Relaxed point defects in SrCa4O5 (C2/m)

Each is one defect in a periodic cell, named by the atoms that it adds and removes. Nearby atoms may have rearranged, and its site needn't be the most stable one. Unless it was free, the lattice is the bulk crystal's, which may come from another functional.

Sr in place of one O atom (Ca32O39Sr9, charge +3, atomic moments summing to 0.3 μB), loosely relaxed in r2SCAN:
80
Lattice="4.1601 -6.8807 -7.3565 -4.1601 -6.8807 7.3565 -11.4283 0 0.0003" pbc="T T T"
O -3.186 -6.882 -6.571
Ca 1.061 -6.882 -5.901
O -0.477 -8.611 -5.116
O -0.476 -5.154 -5.116
Ca -8.046 -9.187 -4.566
Ca -8.042 -4.583 -4.562
Ca -1.979 -6.882 -4.456
Sr -7.056 -6.888 -3.778
O -3.587 -8.611 -3.699
O 2.102 -6.883 -3.721
O -3.584 -5.151 -3.699
Ca -5.162 -10.342 -2.991
Ca 0.507 -8.612 -2.991
Ca 0.507 -5.154 -2.992
Ca -5.161 -3.423 -2.991
Ca -4.586 -6.879 -2.758
O -6.766 -8.614 -2.362
O -6.762 -5.156 -2.367
O -1.044 -10.331 -2.281
O -1.046 -6.882 -2.282
O -1.043 -3.434 -2.281
Ca -2.611 -12.043 -1.528
Ca -8.319 -10.356 -1.496
Ca -2.498 -8.673 -1.451
Ca -8.319 -3.408 -1.496
Ca -2.611 -1.721 -1.527
Ca -2.497 -5.091 -1.45
Ca -8.452 -6.883 -1.288
O -9.767 -12.059 -0.757
O -4.071 -10.295 -0.811
O -9.793 -8.605 -0.8
O -9.792 -5.159 -0.801
O -4.072 -3.469 -0.811
O -9.766 -1.706 -0.756
O -3.958 -6.882 -0.703
Sr -11.387 -10.316 -0.069
Sr -11.386 -3.449 -0.07
Sr -5.688 -12.045 -0.036
Sr -5.728 -8.589 -0.022
Sr -0.038 -6.882 0.01
Sr -5.729 -5.175 -0.022
Sr -5.688 -1.718 -0.036
O -7.334 -10.293 0.746
O -7.334 -3.471 0.746
O -1.626 -12.023 0.79
O -1.621 -8.637 0.814
O -7.386 -6.882 0.762
O -1.62 -5.125 0.815
O -1.627 -1.742 0.788
Ca -8.708 -11.956 1.422
Ca -3.218 -10.258 1.429
Ca -3.22 -3.507 1.428
Ca -8.707 -1.808 1.423
Ca -8.831 -8.602 1.526
Ca -3.119 -6.882 1.515
Ca -8.831 -5.162 1.526
O -10.366 -10.311 2.241
O -4.694 -8.583 2.233
O -4.695 -5.181 2.231
O -10.366 -3.452 2.24
O -10.38 -6.882 2.261
Ca -6.225 -10.302 2.96
Ca -11.959 -8.482 2.987
Ca -6.264 -6.882 2.95
Ca -11.96 -5.285 2.987
Ca -6.226 -3.461 2.961
O -2.185 -10.193 3.71
O -7.796 -8.607 3.667
O -2.087 -6.883 3.689
O -7.796 -5.157 3.667
O -2.188 -3.573 3.71
Ca -3.667 -8.568 4.364
Ca -9.327 -6.883 4.385
Ca -3.668 -5.198 4.365
O -10.922 -8.617 5.074
O -5.235 -6.882 5.079
O -10.922 -5.149 5.074
Ca -12.468 -6.882 5.873
O -8.211 -6.882 6.556
Sr -4.19 -6.883 7.237

Sr in place of one O atom (Ca32O39Sr9, charge +1, atomic moments summing to 0.5 μB), relaxed in r2SCAN:
80
Lattice="4.1601 -6.8807 -7.3565 -4.1601 -6.8807 7.3565 -11.4283 0 0.0003" pbc="T T T"
O -3.172 -6.882 -6.57
Ca 1.084 -6.882 -5.886
O -0.469 -8.607 -5.124
O -0.469 -5.155 -5.124
Ca -7.942 -9.065 -4.578
Ca -7.943 -4.704 -4.57
Ca -1.943 -6.882 -4.463
O -3.507 -8.659 -3.696
O 2.027 -6.878 -3.653
O -3.507 -5.105 -3.695
Sr -7.097 -6.888 -3.33
Ca -5.164 -10.375 -2.999
Ca 0.534 -8.616 -2.997
Ca 0.531 -5.148 -2.998
Ca -5.166 -3.392 -2.999
Ca -4.524 -6.882 -2.88
O -6.823 -8.931 -2.37
O -6.829 -4.838 -2.369
O -1.024 -10.345 -2.294
O -1.03 -6.882 -2.29
O -1.027 -3.418 -2.294
Ca -2.602 -12.049 -1.525
Ca -8.333 -10.393 -1.505
Ca -2.496 -8.677 -1.473
Ca -2.497 -5.088 -1.472
Ca -8.334 -3.371 -1.504
Ca -2.603 -1.715 -1.526
Ca -8.541 -6.88 -1.14
O -9.787 -12.075 -0.776
O -4.069 -10.298 -0.827
O -9.821 -8.632 -0.771
O -9.821 -5.131 -0.769
O -4.07 -3.467 -0.825
O -9.789 -1.689 -0.776
O -3.896 -6.883 -0.748
Sr 0.025 -10.33 -0.061
Sr -5.745 -8.557 -0.103
Sr -5.747 -5.209 -0.104
Sr 0.026 -3.435 -0.064
Sr -5.695 -12.03 -0.036
Sr -0.07 -6.882 0.016
Sr -5.694 -1.733 -0.036
O -1.679 -11.991 0.746
O -1.677 -1.774 0.746
O -7.346 -10.301 0.759
O -1.626 -8.627 0.795
O -7.416 -6.882 0.839
O -1.626 -5.136 0.793
O -7.343 -3.464 0.758
Ca -3.197 -10.263 1.428
Ca -3.198 -3.502 1.426
Ca -8.749 -11.998 1.463
Ca -8.832 -8.619 1.544
Ca -3.132 -6.882 1.481
Ca -8.832 -5.145 1.544
Ca -8.746 -1.768 1.463
O -10.377 -10.242 2.222
O -4.687 -8.571 2.211
O -4.687 -5.191 2.21
O -10.377 -3.524 2.219
O -10.39 -6.883 2.251
Ca -6.212 -10.285 2.935
Ca -6.256 -6.882 2.938
Ca -6.211 -3.479 2.936
Ca -11.963 -8.511 2.975
Ca -11.961 -5.255 2.976
O -2.163 -10.219 3.657
O -7.785 -8.595 3.669
O -2.09 -6.882 3.668
O -7.784 -5.17 3.667
O -2.164 -3.543 3.658
Ca -3.656 -8.566 4.354
Ca -9.337 -6.883 4.383
Ca -3.656 -5.198 4.354
O -10.921 -8.551 5.076
O -5.229 -6.881 5.076
O -10.922 -5.214 5.076
Ca -12.47 -6.883 5.867
O -8.217 -6.882 6.557
Sr -4.183 -6.882 7.314

Sr in place of one O atom (Ca32O39Sr9, charge -1, atomic moments summing to 0.6 μB), loosely relaxed in r2SCAN:
80
Lattice="4.1601 -6.8807 -7.3565 -4.1601 -6.8807 7.3565 -11.4283 0 0.0003" pbc="T T T"
Sr -7.235 -6.878 -7.349
Sr -3.244 -6.89 -6.578
Ca 1.008 -6.882 -5.885
O -0.443 -8.657 -5.044
O -6.309 -6.88 -5.049
O -0.451 -5.114 -5.048
Ca -7.833 -8.59 -4.369
Ca -7.827 -5.167 -4.371
Ca -1.976 -6.878 -4.269
O -3.642 -8.628 -3.659
O -9.355 -6.88 -3.658
O -3.644 -5.123 -3.636
Ca -5.188 -10.341 -2.953
Ca 0.555 -8.617 -2.962
Ca -5.162 -6.877 -3.005
Ca 0.56 -5.148 -2.963
Ca -5.186 -3.425 -2.957
O -1.043 -10.314 -2.276
O -6.757 -8.602 -2.269
O -6.76 -5.161 -2.268
O -1.031 -3.443 -2.275
O -1.009 -6.881 -2.229
Ca -2.575 -12.049 -1.513
Ca -8.298 -10.339 -1.477
Ca -2.593 -8.603 -1.501
Ca -8.302 -6.88 -1.496
Ca -2.596 -5.16 -1.502
Ca -8.293 -3.42 -1.477
Ca -2.575 -1.715 -1.513
O -9.816 -12.012 -0.827
O -4.027 -10.3 -0.805
O -9.773 -8.595 -0.774
O -4.061 -6.881 -0.797
O -9.779 -5.164 -0.78
O -4.016 -3.462 -0.801
O -9.789 -1.734 -0.801
Sr -5.613 -11.975 -0.042
Sr -0.011 -10.312 -0.019
Sr -5.713 -8.606 -0.008
Sr -11.417 -6.882 0.009
Sr -5.709 -5.153 -0.01
Sr -0.014 -3.447 -0.021
Sr -5.611 -1.792 -0.043
O -1.636 -12.031 0.789
O -7.38 -10.249 0.8
O -1.648 -8.596 0.77
O -7.348 -6.879 0.785
O -1.639 -5.164 0.778
O -7.386 -3.509 0.793
O -1.632 -1.728 0.788
Ca -3.109 -10.321 1.502
Ca -8.825 -8.573 1.509
Ca -3.122 -6.878 1.475
Ca -8.823 -5.194 1.508
Ca -3.11 -3.438 1.5
Ca -8.957 -11.885 1.567
Ca -8.966 -1.889 1.58
O -10.414 -10.283 2.269
O -4.665 -8.592 2.254
O -10.384 -6.881 2.274
O -4.668 -5.168 2.252
O -10.412 -3.481 2.271
Ca -6.252 -10.346 2.948
Ca -11.958 -8.612 2.95
Ca -11.962 -5.147 2.947
Ca -6.244 -3.416 2.948
Ca -6.248 -6.88 2.974
O -2.096 -6.882 3.616
O -2.082 -10.311 3.679
O -7.792 -8.598 3.68
O -7.795 -5.163 3.679
O -13.503 -3.449 3.679
Ca -3.642 -8.611 4.362
Ca -9.366 -6.886 4.436
Ca -3.641 -5.148 4.365
O -10.929 -8.652 5.023
O -10.934 -5.119 5.033
O -5.174 -6.882 5.07
Ca -12.519 -6.87 5.66
O -8.126 -6.884 6.527

Ca in place of one O atom (Ca33O39Sr8, charge +2), loosely relaxed in r2SCAN:
80
Lattice="4.1601 -6.8807 -7.3565 -4.1601 -6.8807 7.3565 -11.4283 0 0.0003" pbc="T T T"
O -3.183 -6.883 -6.582
Ca 1.075 -6.884 -5.919
O -0.467 -8.606 -5.127
O -0.463 -5.159 -5.127
Ca -7.929 -9.046 -4.624
Ca -7.929 -4.725 -4.618
Ca -1.96 -6.882 -4.459
O -3.534 -8.629 -3.703
O 2.086 -6.881 -3.72
O -3.531 -5.133 -3.701
Ca -7.214 -6.889 -3.426
Ca -5.159 -10.337 -2.994
Ca 0.536 -8.611 -3.01
Ca 0.535 -5.157 -3.008
Ca -5.157 -3.428 -2.996
Ca -4.66 -6.877 -2.925
O -1.021 -10.328 -2.299
O -6.767 -8.654 -2.311
O -1.015 -6.884 -2.293
O -6.76 -5.123 -2.314
O -1.023 -3.44 -2.3
Ca -2.598 -12.041 -1.535
Ca -8.309 -10.355 -1.512
Ca -2.519 -8.659 -1.491
Ca -2.517 -5.107 -1.488
Ca -8.308 -3.409 -1.509
Ca -2.598 -1.723 -1.534
Ca -8.491 -6.883 -1.158
O -9.763 -12.056 -0.786
O -4.074 -10.3 -0.823
O -9.8 -8.612 -0.79
O -3.998 -6.883 -0.792
O -9.798 -5.153 -0.791
O -4.075 -3.466 -0.823
O -9.764 -1.713 -0.786
Sr 0.037 -10.319 -0.077
Sr 0.038 -3.449 -0.081
Sr -5.693 -12.047 -0.036
Sr -5.712 -8.596 -0.028
Sr -0.058 -6.882 0.01
Sr -5.712 -5.172 -0.027
Sr -5.692 -1.717 -0.037
O -1.66 -11.997 0.734
O -1.659 -1.771 0.731
O -7.341 -10.308 0.753
O -1.632 -8.619 0.775
O -7.366 -6.884 0.793
O -1.633 -5.146 0.778
O -7.338 -3.459 0.753
Ca -8.756 -12.001 1.447
Ca -3.179 -10.271 1.423
Ca -3.181 -3.493 1.422
Ca -8.754 -1.764 1.448
Ca -8.823 -8.619 1.544
Ca -3.12 -6.884 1.479
Ca -8.821 -5.148 1.544
O -10.371 -10.25 2.232
O -4.67 -8.583 2.225
O -4.669 -5.182 2.225
O -10.372 -3.521 2.229
O -10.373 -6.884 2.25
Ca -6.213 -10.303 2.946
Ca -11.953 -8.517 2.968
Ca -6.24 -6.883 2.958
Ca -11.953 -5.255 2.97
Ca -6.212 -3.462 2.951
O -2.12 -10.248 3.664
O -7.788 -8.606 3.665
O -2.078 -6.885 3.662
O -7.788 -5.159 3.664
O -2.122 -3.52 3.661
Ca -3.637 -8.581 4.354
Ca -9.328 -6.884 4.381
Ca -3.634 -5.186 4.356
O -10.913 -8.611 5.068
O -5.212 -6.881 5.076
O -10.914 -5.16 5.069
Ca -12.463 -6.885 5.861
O -8.211 -6.882 6.543
Sr -4.161 -6.884 7.306

Ca in place of one O atom (Ca33O39Sr8, charge +4), loosely relaxed in r2SCAN:
80
Lattice="4.1601 -6.8807 -7.3565 -4.1601 -6.8807 7.3565 -11.4283 0 0.0003" pbc="T T T"
O -3.233 -6.875 -6.555
Ca 1.082 -6.88 -5.906
O -0.467 -8.606 -5.11
O -0.454 -5.162 -5.113
Ca -8.144 -9.12 -4.53
Ca -1.995 -6.875 -4.451
Ca -8.052 -4.713 -4.474
Ca -6.882 -6.993 -3.86
O -9.045 -6.918 -3.821
O -3.65 -8.557 -3.724
O -3.584 -5.156 -3.725
Ca -5.18 -10.307 -3.005
Ca 0.474 -8.64 -2.971
Ca 0.488 -5.13 -2.978
Ca -5.157 -3.443 -3.014
Ca -4.603 -6.82 -2.674
O -6.647 -5.356 -2.496
O -6.754 -8.535 -2.411
O -1.052 -10.322 -2.286
O -1.022 -6.878 -2.294
O -1.029 -3.44 -2.285
Ca -2.63 -12.027 -1.543
Ca -8.331 -10.356 -1.501
Ca -8.341 -3.383 -1.495
Ca -2.627 -1.733 -1.542
Ca -2.501 -8.664 -1.437
Ca -8.394 -6.894 -1.377
Ca -2.479 -5.084 -1.432
O -4.072 -10.288 -0.81
O -9.783 -8.602 -0.828
O -9.764 -5.157 -0.838
O -4.083 -3.48 -0.819
O -9.767 -12.074 -0.71
O -3.93 -6.872 -0.665
O -9.759 -1.693 -0.723
Sr -5.674 -12.045 -0.041
Sr -11.397 -10.321 -0.04
Sr -5.726 -8.581 -0.025
Sr -0.014 -6.881 -0.003
Sr -5.738 -5.181 -0.028
Sr -11.387 -3.443 -0.043
Sr -5.674 -1.707 -0.042
O -7.326 -10.28 0.73
O -7.33 -3.476 0.725
O -1.595 -12.035 0.802
O -1.616 -8.624 0.803
O -7.393 -6.876 0.752
O -1.61 -5.122 0.815
O -1.626 -1.743 0.762
Ca -8.666 -11.891 1.409
Ca -3.189 -10.266 1.431
Ca -3.229 -3.517 1.415
Ca -8.662 -1.855 1.405
Ca -8.832 -8.585 1.505
Ca -3.104 -6.882 1.519
Ca -8.833 -5.174 1.506
O -10.371 -10.393 2.237
O -4.687 -8.589 2.232
O -4.709 -5.174 2.227
O -10.378 -3.308 2.24
O -10.381 -6.874 2.257
Ca -6.266 -6.883 2.944
Ca -6.214 -10.295 2.958
Ca -11.96 -8.51 2.978
Ca -11.974 -5.274 2.988
Ca -6.231 -3.458 2.962
O -7.801 -8.61 3.649
O -7.807 -5.142 3.649
O -2.166 -10.211 3.713
O -13.508 -6.888 3.698
O -2.211 -3.589 3.722
Ca -3.661 -8.572 4.348
Ca -9.335 -6.878 4.375
Ca -3.679 -5.204 4.354
O -10.925 -8.648 5.078
O -5.233 -6.885 5.089
O -10.927 -5.132 5.075
Ca -12.468 -6.872 5.878
O -8.206 -6.879 6.548
Sr -4.224 -6.887 7.208

Ca in place of one O atom (Ca33O39Sr8, charge -2), loosely relaxed in r2SCAN:
80
Lattice="4.1601 -6.8807 -7.3565 -4.1601 -6.8807 7.3565 -11.4283 0 0.0003" pbc="T T T"
Ca -4.955 -6.896 -6.94
Ca 0.995 -6.881 -5.819
O -0.512 -8.611 -5.052
O -0.509 -5.143 -5.053
O -6.296 -6.874 -5.034
Ca -7.787 -8.59 -4.39
Ca -7.792 -5.163 -4.385
Ca -2.053 -6.881 -4.256
O -9.355 -6.883 -3.659
O -3.567 -5.056 -3.561
O -3.568 -8.703 -3.544
Ca -5.133 -6.885 -3.015
Ca -5.179 -10.353 -2.915
Ca 0.562 -8.622 -2.95
Ca 0.568 -5.139 -2.95
Ca -5.187 -3.412 -2.912
O -1.022 -10.341 -2.252
O -6.76 -8.61 -2.268
O -6.752 -5.151 -2.266
O -1.023 -3.427 -2.256
O -0.998 -6.881 -2.212
Ca -2.616 -12.026 -1.505
Ca -8.292 -10.377 -1.479
Ca -2.556 -8.623 -1.464
Ca -8.286 -6.879 -1.513
Ca -2.561 -5.144 -1.463
Ca -8.288 -3.369 -1.474
Ca -2.625 -1.739 -1.508
O -9.832 -12.053 -0.919
O -9.857 -1.713 -0.938
O -4.06 -10.315 -0.77
O -9.762 -8.617 -0.78
O -4.023 -6.881 -0.801
O -9.757 -5.144 -0.783
O -4.066 -3.45 -0.776
Sr -5.707 -12.023 -0.002
Sr -11.397 -10.384 0.001
Sr -5.693 -8.583 -0.026
Sr -11.398 -6.879 0.007
Sr -5.7 -5.178 -0.024
Sr -11.393 -3.379 0
Sr -5.722 -1.743 0.015
O -1.704 -12.03 0.803
O -7.308 -10.239 0.827
O -1.615 -8.616 0.774
O -7.358 -6.888 0.771
O -1.624 -5.142 0.765
O -7.304 -3.53 0.844
O -1.713 -1.73 0.799
Ca -3.113 -10.322 1.497
Ca -8.821 -8.571 1.488
Ca -3.107 -6.882 1.452
Ca -8.814 -5.198 1.489
Ca -3.119 -3.437 1.5
Ca -8.739 -11.775 1.772
Ca -8.751 -2 1.775
O -4.656 -8.59 2.236
O -4.651 -5.176 2.243
O -10.384 -10.273 2.293
O -10.362 -6.881 2.255
O -10.386 -3.505 2.29
Ca -11.95 -8.631 2.912
Ca -6.233 -6.875 2.947
Ca -11.953 -5.133 2.906
Ca -6.185 -10.282 3.005
Ca -6.194 -3.483 3.003
O -2.094 -6.881 3.539
O -13.499 -10.315 3.669
O -7.778 -8.592 3.672
O -7.778 -5.174 3.672
O -2.076 -3.446 3.671
Ca -3.629 -8.587 4.353
Ca -9.304 -6.882 4.365
Ca -3.63 -5.18 4.359
O -10.856 -8.602 4.999
O -5.258 -6.887 5.035
O -10.863 -5.16 5.008
Ca -12.379 -6.877 5.487
O -8.222 -6.882 6.574
Sr -4.397 -6.888 7.305

Ca in place of one O atom (Ca33O39Sr8, charge -4), loosely relaxed in r2SCAN:
80
Lattice="4.1601 -6.8807 -7.3565 -4.1601 -6.8807 7.3565 -11.4283 0 0.0003" pbc="T T T"
O -3.062 -6.884 -6.633
Ca 1.068 -6.886 -5.84
O -0.533 -8.641 -5.078
Ca -6.22 -6.862 -5.073
O -0.528 -5.128 -5.077
Ca -2.15 -6.881 -4.396
Ca -7.96 -5.028 -4.365
Ca -7.935 -8.726 -4.349
O -3.537 -8.682 -3.609
O 1.9 -6.882 -3.616
O -3.525 -5.079 -3.596
Ca -5.186 -10.3 -3.003
Ca 0.488 -8.619 -2.953
Ca -5.194 -3.473 -3.005
Ca 0.489 -5.149 -2.947
Ca -5.058 -6.893 -2.786
O -1.044 -10.359 -2.254
O -6.763 -8.677 -2.204
O -1.066 -6.884 -2.241
O -6.765 -5.1 -2.222
O -1.045 -3.413 -2.248
Ca -8.285 -6.882 -1.597
Ca -2.606 -12.04 -1.506
Ca -8.305 -10.32 -1.517
Ca -2.549 -8.635 -1.473
Ca -2.549 -5.135 -1.472
Ca -8.307 -3.447 -1.516
Ca -2.611 -1.725 -1.505
O -9.731 -11.996 -0.932
O -9.735 -1.762 -0.922
O -4.064 -10.295 -0.801
O -9.779 -8.612 -0.79
O -9.785 -5.155 -0.791
O -4.071 -3.475 -0.805
O -3.988 -6.885 -0.715
Sr -5.677 -12.028 -0.014
Sr -5.696 -8.59 -0.012
Sr -11.405 -6.884 -0.007
Sr -5.704 -5.182 -0.012
Sr -5.679 -1.738 -0.017
Sr -11.398 -10.431 0.062
Sr -11.388 -3.322 0.075
O -1.808 -11.987 0.727
O -1.831 -1.787 0.705
O -7.296 -10.257 0.771
O -1.623 -8.603 0.81
O -7.348 -6.884 0.765
O -1.626 -5.166 0.803
O -7.303 -3.512 0.757
Ca -8.714 -11.932 1.416
Ca -8.699 -1.835 1.427
Ca -3.146 -10.3 1.481
Ca -8.826 -8.582 1.477
Ca -3.098 -6.885 1.509
Ca -8.825 -5.187 1.478
Ca -3.145 -3.466 1.487
O -10.355 -10.125 2.293
O -4.665 -8.583 2.261
O -10.38 -6.886 2.257
O -4.668 -5.184 2.253
O -10.36 -3.651 2.292
Ca -6.251 -6.881 2.943
Ca -6.233 -10.307 2.98
Ca -11.953 -8.582 2.98
Ca -11.952 -5.187 2.982
Ca -6.235 -3.46 2.982
O -2.147 -10.267 3.675
O -7.788 -8.584 3.655
O -2.082 -6.885 3.664
O -7.789 -5.183 3.652
O -2.147 -3.497 3.664
Ca -3.629 -8.589 4.39
Ca -9.347 -6.884 4.377
Ca -3.633 -5.179 4.392
O -5.262 -6.887 4.998
O -10.904 -8.593 5.089
O -10.904 -5.175 5.088
Ca -12.486 -6.884 5.906
O -8.245 -6.881 6.514
Sr -4.241 -6.871 7.222

Ca in place of one O atom (Ca33O39Sr8, charge +3, atomic moments summing to 0.3 μB), loosely relaxed in r2SCAN:
80
Lattice="4.1601 -6.8807 -7.3565 -4.1601 -6.8807 7.3565 -11.4283 0 0.0003" pbc="T T T"
O -3.199 -6.881 -6.569
Ca 1.072 -6.882 -5.915
O -0.466 -8.605 -5.122
O -0.462 -5.161 -5.123
Ca -8.019 -9.104 -4.582
Ca -8 -4.678 -4.568
Ca -1.973 -6.881 -4.453
O -3.582 -8.607 -3.707
O -9.243 -6.89 -3.748
O -3.565 -5.146 -3.709
Ca -7.103 -6.907 -3.617
Ca -5.162 -10.334 -2.997
Ca 0.516 -8.615 -2.999
Ca 0.52 -5.155 -3
Ca -5.155 -3.427 -2.998
Ca -4.634 -6.862 -2.808
O -6.766 -8.594 -2.368
O -6.733 -5.209 -2.386
O -1.031 -10.325 -2.293
O -1.014 -6.882 -2.294
O -1.024 -3.441 -2.294
Ca -2.608 -12.039 -1.536
Ca -8.314 -10.356 -1.505
Ca -2.507 -8.663 -1.473
Ca -2.498 -5.098 -1.47
Ca -8.314 -3.406 -1.503
Ca -2.606 -1.725 -1.536
Ca -8.45 -6.887 -1.251
O -9.764 -12.059 -0.759
O -4.071 -10.296 -0.817
O -9.789 -8.608 -0.805
O -9.782 -5.158 -0.809
O -4.073 -3.47 -0.819
O -9.76 -1.71 -0.761
O -3.97 -6.88 -0.743
Sr 0.038 -10.313 -0.066
Sr -11.385 -3.454 -0.068
Sr -5.686 -12.047 -0.04
Sr -5.723 -8.591 -0.031
Sr -0.037 -6.883 0.005
Sr -5.726 -5.173 -0.029
Sr -5.686 -1.716 -0.039
O -7.337 -10.302 0.745
O -7.339 -3.462 0.743
O -1.629 -12.016 0.764
O -1.626 -8.623 0.787
O -7.378 -6.882 0.773
O -1.625 -5.138 0.789
O -1.635 -1.753 0.755
Ca -8.721 -11.96 1.429
Ca -3.191 -10.265 1.422
Ca -3.201 -3.505 1.419
Ca -8.72 -1.801 1.432
Ca -8.829 -8.605 1.528
Ca -3.114 -6.883 1.494
Ca -8.83 -5.16 1.529
O -10.367 -10.309 2.236
O -4.681 -8.586 2.223
O -4.686 -5.18 2.223
O -10.368 -3.453 2.235
O -10.376 -6.883 2.257
Ca -6.214 -10.303 2.954
Ca -11.956 -8.504 2.971
Ca -6.249 -6.884 2.957
Ca -11.956 -5.267 2.972
Ca -6.218 -3.458 2.956
O -2.145 -10.223 3.686
O -7.791 -8.609 3.66
O -13.506 -6.884 3.677
O -7.791 -5.154 3.659
O -2.156 -3.55 3.685
Ca -3.647 -8.576 4.351
Ca -9.325 -6.881 4.379
Ca -3.65 -5.192 4.353
O -10.917 -8.625 5.071
O -5.213 -6.883 5.09
O -10.919 -5.149 5.07
Ca -12.464 -6.882 5.869
O -8.206 -6.882 6.548
Sr -4.175 -6.885 7.272

Ca in place of one O atom (Ca33O39Sr8, charge -1, atomic moments summing to 0.5 μB), relaxed in r2SCAN:
80
Lattice="4.1601 -6.8807 -7.3565 -4.1601 -6.8807 7.3565 -11.4283 0 0.0003" pbc="T T T"
Ca -4.946 -6.901 -6.941
Ca 0.985 -6.881 -5.817
O -0.503 -8.613 -5.056
O -6.28 -6.863 -5.064
O -0.505 -5.147 -5.057
Ca -7.791 -8.589 -4.383
Ca -7.798 -5.161 -4.377
Ca -2.052 -6.881 -4.283
O -9.35 -6.882 -3.665
O -3.582 -8.7 -3.553
O -3.579 -5.064 -3.569
Ca -5.14 -6.882 -2.999
Ca -5.181 -10.361 -2.906
Ca 0.561 -8.619 -2.948
Ca 0.565 -5.141 -2.949
Ca -5.19 -3.409 -2.908
O -1.021 -10.342 -2.254
O -6.756 -8.609 -2.272
O -6.753 -5.151 -2.268
O -1.022 -3.422 -2.257
O -1.012 -6.881 -2.23
Ca -2.618 -12.028 -1.509
Ca -8.296 -10.37 -1.482
Ca -2.567 -8.625 -1.463
Ca -8.291 -6.881 -1.51
Ca -2.57 -5.14 -1.464
Ca -8.293 -3.384 -1.483
Ca -2.625 -1.74 -1.516
O -9.836 -12.083 -0.889
O -9.846 -1.684 -0.922
O -4.065 -10.33 -0.764
O -9.765 -8.624 -0.78
O -4.028 -6.88 -0.802
O -9.76 -5.139 -0.779
O -4.07 -3.437 -0.771
Sr -5.716 -12.031 0.008
Sr -11.41 -10.369 -0.005
Sr -5.692 -8.579 -0.02
Sr -11.403 -6.88 -0.004
Sr -5.697 -5.184 -0.017
Sr -11.399 -3.39 -0.006
Sr -5.72 -1.738 0.022
O -1.696 -12.029 0.805
O -7.314 -10.233 0.826
O -1.619 -8.617 0.77
O -7.355 -6.887 0.772
O -1.62 -5.139 0.762
O -7.309 -3.532 0.843
O -1.706 -1.731 0.799
Ca -3.113 -10.318 1.498
Ca -8.815 -8.554 1.489
Ca -3.105 -6.88 1.457
Ca -8.811 -5.212 1.492
Ca -3.115 -3.444 1.502
Ca -8.736 -11.733 1.773
Ca -8.741 -2.041 1.789
O -4.651 -8.59 2.243
O -10.382 -10.276 2.288
O -10.367 -6.88 2.256
O -4.647 -5.174 2.251
O -10.381 -3.497 2.289
Ca -11.946 -8.636 2.898
Ca -6.229 -6.877 2.947
Ca -11.946 -5.126 2.894
Ca -6.18 -10.278 3.004
Ca -6.186 -3.489 3.006
O -2.08 -6.877 3.546
O -13.496 -10.314 3.672
O -7.783 -8.594 3.675
O -7.778 -5.173 3.677
O -13.495 -3.447 3.675
Ca -3.625 -8.59 4.355
Ca -9.293 -6.883 4.363
Ca -3.625 -5.177 4.364
O -10.866 -8.608 5.008
O -5.248 -6.89 5.038
O -10.873 -5.157 5.01
Ca -12.341 -6.879 5.46
O -8.224 -6.884 6.569
Sr -4.436 -6.888 7.304

Ca in place of one O atom (Ca33O39Sr8, charge -3, atomic moments summing to 0.4 μB), loosely relaxed in r2SCAN:
80
Lattice="4.1601 -6.8807 -7.3565 -4.1601 -6.8807 7.3565 -11.4283 0 0.0003" pbc="T T T"
O -3.091 -6.884 -6.631
Ca 1.089 -6.883 -5.838
O -0.521 -8.63 -5.083
O -0.515 -5.136 -5.083
Ca -6.255 -6.925 -4.997
Ca -7.966 -8.751 -4.364
Ca -2.125 -6.878 -4.392
Ca -7.945 -5.026 -4.37
O -3.514 -8.678 -3.608
O 1.951 -6.886 -3.594
O -3.477 -5.074 -3.591
Ca -5.186 -10.278 -3.018
Ca 0.488 -8.614 -2.954
Ca 0.496 -5.153 -2.955
Ca -5.191 -3.504 -3.024
Ca -5.009 -6.877 -2.778
O -1.034 -10.357 -2.251
O -6.791 -8.593 -2.262
O -1.055 -6.885 -2.241
O -6.793 -5.169 -2.242
O -1.025 -3.41 -2.246
Ca -2.621 -12.029 -1.514
Ca -8.31 -10.322 -1.512
Ca -2.548 -8.632 -1.472
Ca -8.319 -6.88 -1.538
Ca -2.541 -5.13 -1.469
Ca -8.308 -3.446 -1.515
Ca -2.621 -1.736 -1.516
O -9.741 -12.008 -0.917
O -9.741 -1.757 -0.917
O -4.085 -10.286 -0.807
O -9.787 -8.616 -0.789
O -9.791 -5.151 -0.786
O -4.086 -3.48 -0.81
O -3.981 -6.88 -0.709
Sr -5.676 -12.035 -0.015
Sr -5.707 -8.589 -0.021
Sr -11.412 -6.884 0.001
Sr -5.711 -5.174 -0.015
Sr -5.678 -1.732 -0.019
Sr -11.4 -10.41 0.054
Sr -11.391 -3.349 0.06
O -1.801 -11.972 0.706
O -1.82 -1.8 0.697
O -7.302 -10.264 0.764
O -1.626 -8.604 0.806
O -7.35 -6.883 0.771
O -1.628 -5.16 0.803
O -7.307 -3.498 0.761
Ca -8.718 -11.949 1.442
Ca -8.707 -1.818 1.441
Ca -3.146 -10.297 1.479
Ca -8.829 -8.585 1.482
Ca -3.096 -6.884 1.508
Ca -8.829 -5.179 1.483
Ca -3.153 -3.472 1.481
O -4.67 -8.573 2.247
O -4.672 -5.191 2.25
O -10.37 -10.125 2.273
O -10.376 -6.883 2.263
O -10.373 -3.641 2.278
Ca -6.221 -10.303 2.983
Ca -11.952 -8.578 2.975
Ca -6.252 -6.881 2.957
Ca -11.953 -5.189 2.978
Ca -6.228 -3.459 2.983
O -7.793 -5.172 3.65
O -2.138 -10.273 3.664
O -7.792 -8.592 3.652
O -2.085 -6.883 3.667
O -2.147 -3.5 3.665
Ca -3.628 -8.594 4.379
Ca -9.347 -6.885 4.378
Ca -3.636 -5.175 4.38
O -5.253 -6.884 5.029
O -10.905 -8.609 5.086
O -10.907 -5.157 5.088
Ca -12.479 -6.885 5.889
O -8.234 -6.882 6.521
Sr -4.237 -6.882 7.246
